Relaxed structures from a DFT study of N at the coincidence interface of Mo(110) with N-terminated WC-type TaN(0001)

They can include metastable forms and reference structures, such as a clean host or a free molecule. Learned potentials proposed many of the starting structures, and made any amorphous part.

A slab (Mo89N57Ta42), relaxed in r2SCAN with the first 43 atoms held:
188
Lattice="0 7.7175 0 -13.6428 0 0 0 0 34.03" pbc="T T F"
Ta -7.311 0.34 13.397
Ta -13.247 1.516 13.412
Ta -2.503 2.002 13.376
Ta -5.38 2.527 13.371
Ta -8.296 3.112 13.43
Ta -0.578 4.255 13.393
Ta -3.467 4.739 13.373
Ta -6.343 5.292 13.394
Ta -12.262 6.477 13.447
Ta -1.54 6.986 13.381
Ta -4.421 7.488 13.366
Ta -10.272 0.92 13.471
Ta -11.268 3.704 13.487
Ta -9.288 5.874 13.455
N -6.949 1.996 14.668
N -7.91 4.771 14.691
N -5.987 6.945 14.685
N -8.869 7.511 14.684
N -12.034 0.483 14.808
N -1.248 0.929 14.797
N -4.09 1.382 14.767
N -9.873 2.564 14.752
N -13.005 3.226 14.801
N -2.207 3.646 14.785
N -5.044 4.138 14.751
N -0.305 5.943 14.792
N -3.147 6.373 14.777
N -10.993 5.407 14.867
Mo -2.553 1.939 16.229
Mo -5.4 2.187 16.242
Mo -0.736 4.326 16.245
Mo -3.5 4.634 16.224
Mo -1.613 6.983 16.233
Mo -4.436 7.294 16.222
Mo -13.432 1.659 16.27
Mo -9.119 4.539 16.331
Mo -6.352 4.677 16.347
Mo -12.505 6.724 16.314
Mo -10.798 1.793 16.408
Mo -8.129 2.03 16.39
Mo -9.86 7.12 16.394
Mo -7.203 7.239 16.376
Mo -11.783 4.179 16.456
N -1.129 0.949 6.517
N -4.053 1.506 6.498
N -6.981 2.056 6.526
N -12.824 3.148 6.547
N -2.103 3.708 6.507
N -5.029 4.263 6.503
N -7.955 4.809 6.543
N -0.155 5.907 6.531
N -3.078 6.466 6.499
N -6.005 7.019 6.512
N -11.851 0.388 6.557
N -9.903 2.596 6.564
N -10.877 5.349 6.565
N -8.929 7.561 6.554
Ta -2.456 2.037 7.529
Ta -5.387 2.59 7.528
Ta -3.432 4.795 7.524
Ta -6.365 5.345 7.542
Ta -1.482 6.996 7.541
Ta -4.409 7.552 7.521
Ta -7.343 0.38 7.556
Ta -10.27 0.921 7.597
Ta -13.18 1.476 7.572
Ta -8.32 3.133 7.576
Ta -11.241 3.676 7.6
Ta -0.508 4.236 7.557
Ta -9.296 5.885 7.591
Ta -12.21 6.433 7.588
N -1.173 0.915 9.124
N -4.11 1.458 9.104
N -7.05 2.01 9.132
N -2.151 3.668 9.113
N -5.091 4.213 9.109
N -8.026 4.768 9.15
N -0.197 5.879 9.139
N -3.129 6.421 9.105
N -6.072 6.968 9.118
N -11.9 0.367 9.166
N -9.968 2.568 9.173
N -12.867 3.125 9.156
N -10.934 5.325 9.175
N -8.999 7.526 9.162
Ta -7.361 0.352 10.521
Ta -13.203 1.473 10.536
Ta -2.483 2.011 10.493
Ta -5.409 2.554 10.493
Ta -8.336 3.113 10.542
Ta -0.534 4.226 10.519
Ta -3.458 4.762 10.489
Ta -6.385 5.311 10.509
Ta -1.508 6.977 10.504
Ta -4.433 7.515 10.487
Ta -10.284 0.916 10.566
Ta -11.256 3.676 10.572
Ta -9.31 5.872 10.559
Ta -12.229 6.434 10.555
N -4.101 1.441 11.929
N -2.164 3.663 11.943
N -5.073 4.197 11.937
N -3.132 6.407 11.933
N -6.044 6.954 11.938
N -11.914 0.385 12.007
N -1.191 0.92 11.956
N -7.022 2.002 11.95
N -9.959 2.572 12.016
N -12.886 3.145 11.994
N -8.001 4.765 11.974
N -10.94 5.336 12.027
N -0.217 5.894 11.973
N -8.982 7.523 11.99
Mo -0.848 0.587 18.501
Mo -6.306 0.712 18.492
Mo -3.574 0.686 18.473
Mo -1.766 3.197 18.498
Mo -7.24 3.282 18.492
Mo -4.483 3.279 18.48
Mo -13.591 5.704 18.545
Mo -8.167 5.827 18.525
Mo -2.664 5.804 18.476
Mo -5.398 5.854 18.476
Mo -11.805 0.55 18.596
Mo -9.062 0.66 18.602
Mo -12.709 3.113 18.62
Mo -9.977 3.194 18.626
Mo -10.88 5.727 18.61
Mo -5.414 1.978 20.739
Mo -2.69 1.952 20.736
Mo -3.601 4.539 20.728
Mo -4.503 7.116 20.727
Mo -1.788 7.086 20.749
Mo -13.617 1.922 20.784
Mo -10.872 1.919 20.816
Mo -8.131 1.938 20.783
Mo -11.803 4.485 20.814
Mo -9.039 4.496 20.793
Mo -6.321 4.544 20.755
Mo -0.884 4.509 20.766
Mo -12.703 7.061 20.79
Mo -9.959 7.06 20.801
Mo -7.217 7.097 20.762
Mo -11.796 0.636 23.017
Mo -0.884 0.648 22.983
Mo -9.051 0.652 22.99
Mo -6.328 0.654 22.97
Mo -3.604 0.651 22.964
Mo -12.707 3.215 23.018
Mo -9.971 3.216 23.009
Mo -7.218 3.236 23.005
Mo -4.515 3.22 22.967
Mo -1.802 3.218 22.981
Mo -13.623 5.797 23.004
Mo -10.871 5.785 23.016
Mo -8.144 5.801 23.004
Mo -5.421 5.784 22.969
Mo -2.691 5.795 22.965
Mo -4.511 7.093 25.138
Mo -8.156 1.91 25.176
Mo -5.451 1.937 25.231
Mo -2.714 1.962 25.182
Mo -9.024 4.47 25.243
Mo -3.625 4.528 25.22
Mo -0.886 4.526 25.242
Mo -12.698 7.09 25.232
Mo -9.969 7.055 25.226
Mo -7.215 7.051 25.196
Mo -13.627 1.935 25.269
Mo -10.862 1.905 25.257
Mo -11.791 4.502 25.268
Mo -6.323 4.494 25.256
Mo -1.8 7.115 25.262
Mo -8.961 0.583 27.335
Mo -0.901 0.669 27.35
Mo -4.415 3.35 27.338
Mo -8.187 5.718 27.3
Mo -10.838 5.76 27.33
Mo -2.896 5.974 27.265
Mo -11.792 0.592 27.374
Mo -3.685 0.804 27.37
Mo -12.567 3.144 27.429
Mo -9.925 3.171 27.354
Mo -1.774 3.273 27.438
Mo -0.048 5.739 27.437
Mo -6.771 1.879 27.534
Mo -5.877 7.277 27.498
N -0.375 4.149 28.49

A slab (Mo89N57Ta42), relaxed in r2SCAN with the first 43 atoms held:
188
Lattice="0 7.7175 0 -13.6428 0 0 0 0 34.03" pbc="T T F"
Ta -7.311 0.34 13.397
Ta -13.247 1.516 13.412
Ta -2.503 2.002 13.376
Ta -5.38 2.527 13.371
Ta -8.296 3.112 13.43
Ta -0.578 4.255 13.393
Ta -3.467 4.739 13.373
Ta -6.343 5.292 13.394
Ta -12.262 6.477 13.447
Ta -1.54 6.986 13.381
Ta -4.421 7.488 13.366
Ta -10.272 0.92 13.471
Ta -11.268 3.704 13.487
Ta -9.288 5.874 13.455
N -6.949 1.996 14.668
N -7.91 4.771 14.691
N -5.987 6.945 14.685
N -8.869 7.511 14.684
N -12.034 0.483 14.808
N -1.248 0.929 14.797
N -4.09 1.382 14.767
N -9.873 2.564 14.752
N -13.005 3.226 14.801
N -2.207 3.646 14.785
N -5.044 4.138 14.751
N -0.305 5.943 14.792
N -3.147 6.373 14.777
N -10.993 5.407 14.867
Mo -2.553 1.939 16.229
Mo -5.4 2.187 16.242
Mo -0.736 4.326 16.245
Mo -3.5 4.634 16.224
Mo -1.613 6.983 16.233
Mo -4.436 7.294 16.222
Mo -13.432 1.659 16.27
Mo -9.119 4.539 16.331
Mo -6.352 4.677 16.347
Mo -12.505 6.724 16.314
Mo -10.798 1.793 16.408
Mo -8.129 2.03 16.39
Mo -9.86 7.12 16.394
Mo -7.203 7.239 16.376
Mo -11.783 4.179 16.456
N -1.129 0.949 6.517
N -4.053 1.506 6.498
N -6.98 2.056 6.526
N -12.824 3.147 6.547
N -2.103 3.708 6.507
N -5.029 4.263 6.503
N -7.955 4.809 6.542
N -0.155 5.907 6.531
N -3.078 6.466 6.499
N -6.005 7.018 6.512
N -11.851 0.388 6.557
N -9.903 2.595 6.564
N -10.877 5.349 6.565
N -8.929 7.561 6.554
Ta -2.456 2.037 7.529
Ta -5.387 2.59 7.528
Ta -3.432 4.795 7.524
Ta -6.365 5.344 7.542
Ta -1.482 6.996 7.541
Ta -4.409 7.551 7.521
Ta -7.343 0.38 7.556
Ta -10.27 0.921 7.597
Ta -13.18 1.475 7.572
Ta -8.32 3.133 7.576
Ta -11.241 3.676 7.6
Ta -0.508 4.236 7.557
Ta -9.296 5.885 7.591
Ta -12.21 6.433 7.588
N -1.174 0.915 9.124
N -4.11 1.458 9.104
N -7.051 2.009 9.132
N -2.151 3.668 9.113
N -5.091 4.213 9.109
N -8.026 4.768 9.15
N -0.198 5.879 9.139
N -3.13 6.421 9.106
N -6.072 6.968 9.118
N -11.9 0.367 9.166
N -9.968 2.568 9.173
N -12.867 3.125 9.156
N -10.934 5.325 9.175
N -8.999 7.526 9.162
Ta -7.361 0.352 10.521
Ta -13.203 1.473 10.536
Ta -2.483 2.011 10.493
Ta -5.409 2.554 10.493
Ta -8.336 3.112 10.542
Ta -0.534 4.226 10.519
Ta -3.458 4.762 10.489
Ta -6.385 5.311 10.509
Ta -1.508 6.977 10.504
Ta -4.433 7.515 10.487
Ta -10.284 0.916 10.566
Ta -11.256 3.676 10.572
Ta -9.31 5.872 10.559
Ta -12.229 6.434 10.555
N -4.101 1.441 11.929
N -2.164 3.663 11.944
N -5.073 4.197 11.937
N -3.132 6.407 11.933
N -6.044 6.954 11.939
N -11.914 0.385 12.007
N -1.191 0.92 11.956
N -7.023 2.002 11.95
N -9.959 2.572 12.016
N -12.886 3.145 11.994
N -8.001 4.765 11.974
N -10.94 5.336 12.027
N -0.218 5.893 11.973
N -8.982 7.523 11.99
Mo -0.846 0.586 18.501
Mo -6.305 0.712 18.494
Mo -3.572 0.687 18.473
Mo -1.763 3.2 18.496
Mo -7.24 3.283 18.493
Mo -4.482 3.28 18.478
Mo -13.589 5.704 18.544
Mo -8.167 5.827 18.524
Mo -2.664 5.804 18.476
Mo -5.397 5.856 18.474
Mo -11.803 0.551 18.598
Mo -9.062 0.662 18.604
Mo -12.705 3.112 18.62
Mo -9.975 3.196 18.627
Mo -10.879 5.728 18.611
Mo -5.412 1.983 20.735
Mo -2.687 1.956 20.734
Mo -3.597 4.542 20.726
Mo -4.499 7.123 20.727
Mo -1.782 7.088 20.747
Mo -13.614 1.925 20.782
Mo -10.869 1.918 20.821
Mo -8.128 1.939 20.785
Mo -11.799 4.487 20.816
Mo -9.037 4.5 20.796
Mo -6.317 4.546 20.756
Mo -0.88 4.509 20.761
Mo -12.7 7.063 20.792
Mo -9.954 7.063 20.803
Mo -7.213 7.102 20.762
Mo -11.79 0.642 23.011
Mo -9.048 0.655 23
Mo -6.321 0.651 22.97
Mo -3.6 0.653 22.952
Mo -0.879 0.654 22.986
Mo -12.695 3.22 23.021
Mo -9.962 3.221 23.005
Mo -7.216 3.237 22.999
Mo -4.508 3.221 22.968
Mo -1.794 3.23 22.985
Mo -13.611 5.8 23.015
Mo -10.863 5.79 23.019
Mo -8.142 5.802 23.008
Mo -5.419 5.786 22.97
Mo -2.693 5.799 22.958
Mo -4.493 7.097 25.149
Mo -8.143 1.917 25.175
Mo -5.439 1.949 25.205
Mo -2.695 1.971 25.196
Mo -9.013 4.468 25.223
Mo -3.623 4.547 25.218
Mo -0.883 4.532 25.227
Mo -9.969 7.049 25.243
Mo -12.695 7.071 25.233
Mo -7.195 7.054 25.201
Mo -1.794 7.12 25.24
Mo -13.608 1.941 25.262
Mo -10.849 1.899 25.277
Mo -11.76 4.5 25.283
Mo -6.32 4.512 25.26
Mo -8.843 0.514 27.325
Mo -3.693 0.727 27.343
Mo -0.89 0.691 27.329
Mo -4.419 3.292 27.307
Mo -8.223 5.603 27.322
Mo -10.827 5.777 27.34
Mo -2.699 5.876 27.318
Mo -12.773 3.321 27.417
Mo -1.838 3.287 27.359
Mo -13.628 5.841 27.363
Mo -11.747 0.696 27.455
Mo -6.737 1.816 27.533
Mo -9.875 3.017 27.495
Mo -5.866 7.183 27.506
N -11.372 2.351 28.486
